Relaxed structures from a DFT study of the reaction GaCl3(g) → GaCl2* + Cl* (dissociative adsorption) at the two atoms of one dimer (bare Ge and bare Ge) on otherwise Cl-covered Ge(001)-2×1

They can include metastable forms and reference structures, such as a clean host or a free molecule. Learned potentials proposed many of the starting structures, and made any amorphous part.

A slab (Cl17GaGe112H32), relaxed in r2SCAN+rVV10 with the first 64 atoms held:
162
Lattice="16.001 0 0 0 16.001 0 0 0 27.5" pbc="T T F"
H 2 0.829 6
H 6 0.829 6
H 10.001 0.829 6
H 14.001 0.829 6
H 2 3.171 6
H 6 3.171 6
H 10.001 3.171 6
H 14.001 3.171 6
H 2 4.829 6
H 6 4.829 6
H 10.001 4.829 6
H 14.001 4.829 6
H 2 7.171 6
H 6 7.171 6
H 10.001 7.171 6
H 14.001 7.171 6
H 2 8.83 6
H 6 8.83 6
H 10.001 8.83 6
H 14.001 8.83 6
H 2 11.172 6
H 6 11.172 6
H 10.001 11.172 6
H 14.001 11.172 6
H 2 12.83 6
H 6 12.83 6
H 10.001 12.83 6
H 14.001 12.83 6
H 2 15.172 6
H 6 15.172 6
H 10.001 15.172 6
H 14.001 15.172 6
Ge 2 2 7
Ge 6 2 7
Ge 10.001 2 7
Ge 14.001 2 7
Ge 2 6 7
Ge 6 6 7
Ge 10.001 6 7
Ge 14.001 6 7
Ge 2 10.001 7
Ge 6 10.001 7
Ge 10.001 10.001 7
Ge 14.001 10.001 7
Ge 2 14.001 7
Ge 6 14.001 7
Ge 10.001 14.001 7
Ge 14.001 14.001 7
Ge 0 2 8.414
Ge 4 2 8.414
Ge 8.001 2 8.414
Ge 12.001 2 8.414
Ge 0 6 8.414
Ge 4 6 8.414
Ge 8.001 6 8.414
Ge 12.001 6 8.414
Ge 0 10.001 8.414
Ge 4 10.001 8.414
Ge 8.001 10.001 8.414
Ge 12.001 10.001 8.414
Ge 0 14.001 8.414
Ge 4 14.001 8.414
Ge 8.001 14.001 8.414
Ge 12.001 14.001 8.414
Ge 4.027 -0.001 9.827
Ge 7.962 0.001 9.812
Ge 12.029 0 9.82
Ge 15.979 0 9.817
Ge 4.024 3.999 9.821
Ge 7.974 4.003 9.823
Ge 12.03 4 9.822
Ge 15.969 4.003 9.826
Ge 4.031 8.001 9.826
Ge 7.984 8.001 9.828
Ge 12.029 8.001 9.829
Ge 15.972 8.001 9.825
Ge 4.024 12.001 9.822
Ge 7.974 11.998 9.823
Ge 12.03 12 9.823
Ge 15.969 11.998 9.826
Ge 9.986 0.001 11.134
Ge 1.999 -0.001 11.164
Ge 1.997 3.998 11.16
Ge 10.005 4.004 11.158
Ge 2 8 11.159
Ge 10.007 8.002 11.18
Ge 1.997 12.002 11.161
Ge 10.004 11.996 11.16
Ge 6.002 0 11.314
Ge 14.01 0 11.296
Ge 5.998 3.995 11.304
Ge 13.996 4.011 11.318
Ge 6.01 8.001 11.312
Ge 14.002 8.001 11.318
Ge 5.998 12.006 11.305
Ge 13.996 11.99 11.319
Ge 1.996 2 12.54
Ge 9.985 1.993 12.51
Ge 1.999 5.999 12.534
Ge 1.999 10.001 12.535
Ge 1.996 13.999 12.542
Ge 9.983 14.011 12.507
Ge 10.019 5.995 12.553
Ge 10.018 10.006 12.559
Ge 6.004 2.002 12.77
Ge 14.008 1.996 12.751
Ge 5.997 5.993 12.759
Ge 13.988 6.01 12.789
Ge 5.999 10.009 12.762
Ge 13.988 9.991 12.791
Ge 6.006 13.998 12.771
Ge 14.008 14.004 12.751
Ge 11.904 1.983 14.022
Ge 11.901 14.016 14.017
Ge 0.085 2 14.086
Ge 3.912 1.998 14.078
Ge 8.098 2.003 14.082
Ge 0.092 5.999 14.081
Ge 3.91 5.999 14.076
Ge 8.086 5.958 14.071
Ge 11.906 6.038 14.137
Ge 0.092 10.001 14.083
Ge 3.911 10.002 14.077
Ge 8.086 10.043 14.081
Ge 11.907 9.961 14.141
Ge 0.084 13.999 14.089
Ge 3.913 14.002 14.078
Ge 8.1 13.996 14.083
Ge 8.809 7.997 15.189
Ge 0.738 -0.001 15.34
Ge 3.261 0 15.336
Ge 8.752 0 15.327
Ge 11.27 -0.001 15.31
Ge 0.745 4.001 15.34
Ge 3.265 3.998 15.332
Ge 11.315 3.968 15.305
Ge 0.741 7.999 15.336
Ge 3.267 8.001 15.333
Ge 0.747 11.998 15.343
Ge 3.266 12.003 15.333
Ge 11.324 12.035 15.309
Ge 8.783 3.985 15.359
Ge 8.786 12.018 15.37
Ge 11.289 7.998 15.503
Cl 12.243 3.763 17.23
Cl 12.316 12.281 17.199
Cl 12.015 0.008 17.324
Cl 4.009 4.003 17.35
Cl 4.054 7.999 17.337
Cl 15.952 7.997 17.341
Cl 0.005 -0.001 17.361
Cl 4.006 0 17.353
Cl 8.026 0.001 17.351
Cl 0.051 4.01 17.374
Cl 8.031 3.998 17.373
Cl 8.279 7.968 17.377
Cl 0.067 11.984 17.382
Cl 4.006 11.999 17.352
Cl 8.002 12.015 17.371
Ga 10.804 8.02 17.936
Cl 10.836 9.851 19.014
Cl 10.927 6.267 19.127

A slab (Cl17GaGe112H32), relaxed in r2SCAN+rVV10 with the first 64 atoms held:
162
Lattice="16.001 0 0 0 16.001 0 0 0 27.5" pbc="T T F"
H 2 0.829 6
H 6 0.829 6
H 10.001 0.829 6
H 14.001 0.829 6
H 2 3.171 6
H 6 3.171 6
H 10.001 3.171 6
H 14.001 3.171 6
H 2 4.829 6
H 6 4.829 6
H 10.001 4.829 6
H 14.001 4.829 6
H 2 7.171 6
H 6 7.171 6
H 10.001 7.171 6
H 14.001 7.171 6
H 2 8.83 6
H 6 8.83 6
H 10.001 8.83 6
H 14.001 8.83 6
H 2 11.172 6
H 6 11.172 6
H 10.001 11.172 6
H 14.001 11.172 6
H 2 12.83 6
H 6 12.83 6
H 10.001 12.83 6
H 14.001 12.83 6
H 2 15.172 6
H 6 15.172 6
H 10.001 15.172 6
H 14.001 15.172 6
Ge 2 2 7
Ge 6 2 7
Ge 10.001 2 7
Ge 14.001 2 7
Ge 2 6 7
Ge 6 6 7
Ge 10.001 6 7
Ge 14.001 6 7
Ge 2 10.001 7
Ge 6 10.001 7
Ge 10.001 10.001 7
Ge 14.001 10.001 7
Ge 2 14.001 7
Ge 6 14.001 7
Ge 10.001 14.001 7
Ge 14.001 14.001 7
Ge 0 2 8.414
Ge 4 2 8.414
Ge 8.001 2 8.414
Ge 12.001 2 8.414
Ge 0 6 8.414
Ge 4 6 8.414
Ge 8.001 6 8.414
Ge 12.001 6 8.414
Ge 0 10.001 8.414
Ge 4 10.001 8.414
Ge 8.001 10.001 8.414
Ge 12.001 10.001 8.414
Ge 0 14.001 8.414
Ge 4 14.001 8.414
Ge 8.001 14.001 8.414
Ge 12.001 14.001 8.414
Ge 4.027 0 9.824
Ge 7.972 0.001 9.823
Ge 12.027 -0.001 9.825
Ge 15.974 0.001 9.82
Ge 4.028 4.001 9.826
Ge 7.976 4.002 9.828
Ge 12.024 3.999 9.826
Ge 15.964 4.003 9.828
Ge 4.023 7.999 9.819
Ge 7.977 8.002 9.818
Ge 12.038 7.999 9.819
Ge 15.969 8 9.822
Ge 4.025 12.001 9.821
Ge 7.978 11.999 9.824
Ge 12.037 12.003 9.816
Ge 15.968 11.998 9.827
Ge 10.007 7.995 11.145
Ge 1.999 0 11.16
Ge 9.996 0.009 11.164
Ge 1.997 4.001 11.159
Ge 10.001 4.008 11.174
Ge 1.997 7.998 11.156
Ge 1.999 11.999 11.159
Ge 10.015 12.001 11.153
Ge 6.001 0.004 11.311
Ge 14.004 0.003 11.307
Ge 6.002 4.004 11.316
Ge 13.989 4.014 11.321
Ge 5.998 7.994 11.294
Ge 14.005 7.996 11.315
Ge 6 11.999 11.304
Ge 13.994 11.985 11.32
Ge 1.997 2.001 12.536
Ge 10 2.003 12.549
Ge 1.995 6.001 12.536
Ge 10.029 6.016 12.546
Ge 2 9.998 12.533
Ge 10.068 9.996 12.515
Ge 1.996 14 12.535
Ge 10.005 13.999 12.53
Ge 5.986 9.989 12.746
Ge 6.002 2.002 12.773
Ge 13.996 2.002 12.762
Ge 6 6.012 12.771
Ge 13.948 6.009 12.789
Ge 13.961 9.987 12.786
Ge 5.991 13.997 12.762
Ge 14.005 14.001 12.755
Ge 8.114 9.946 13.991
Ge 0.084 2.001 14.078
Ge 3.908 2.001 14.079
Ge 8.088 2.011 14.097
Ge 11.916 2.019 14.088
Ge 0.067 5.996 14.059
Ge 3.906 6.004 14.086
Ge 8.101 6.019 14.071
Ge 0.076 10.001 14.06
Ge 3.908 9.992 14.085
Ge 0.087 13.998 14.081
Ge 3.906 14.002 14.08
Ge 8.082 14.009 14.078
Ge 11.918 14.005 14.067
Ge 11.88 6.174 14.151
Ge 11.898 9.808 14.156
Ge 8.976 8.01 15.229
Ge 8.832 11.948 15.176
Ge 0.735 0 15.333
Ge 3.257 0.002 15.334
Ge 8.757 0.001 15.34
Ge 11.281 0.005 15.337
Ge 0.73 4.007 15.329
Ge 3.253 4.001 15.333
Ge 8.777 4.023 15.321
Ge 11.302 4.07 15.289
Ge 0.709 7.997 15.311
Ge 3.227 7.998 15.343
Ge 11.37 11.942 15.271
Ge 0.736 11.991 15.33
Ge 3.259 11.997 15.329
Ge 11.493 7.993 15.892
Cl 7.476 8.156 17.11
Cl 11.991 4.043 17.338
Cl 15.922 8.001 17.318
Cl 7.862 11.87 17.312
Cl 4.017 11.979 17.349
Cl 12.044 12.084 17.315
Cl 11.999 0.002 17.365
Cl 3.993 4.004 17.355
Cl 15.999 4.005 17.352
Cl 8.037 4.082 17.35
Cl 3.887 8.016 17.396
Cl 0.016 11.99 17.358
Cl 8.02 15.926 17.366
Cl 0.001 15.998 17.355
Cl 4.002 15.993 17.354
Ga 8.064 9.866 18.511
Cl 10.107 9.6 18.962
Cl 6.503 10.037 19.915
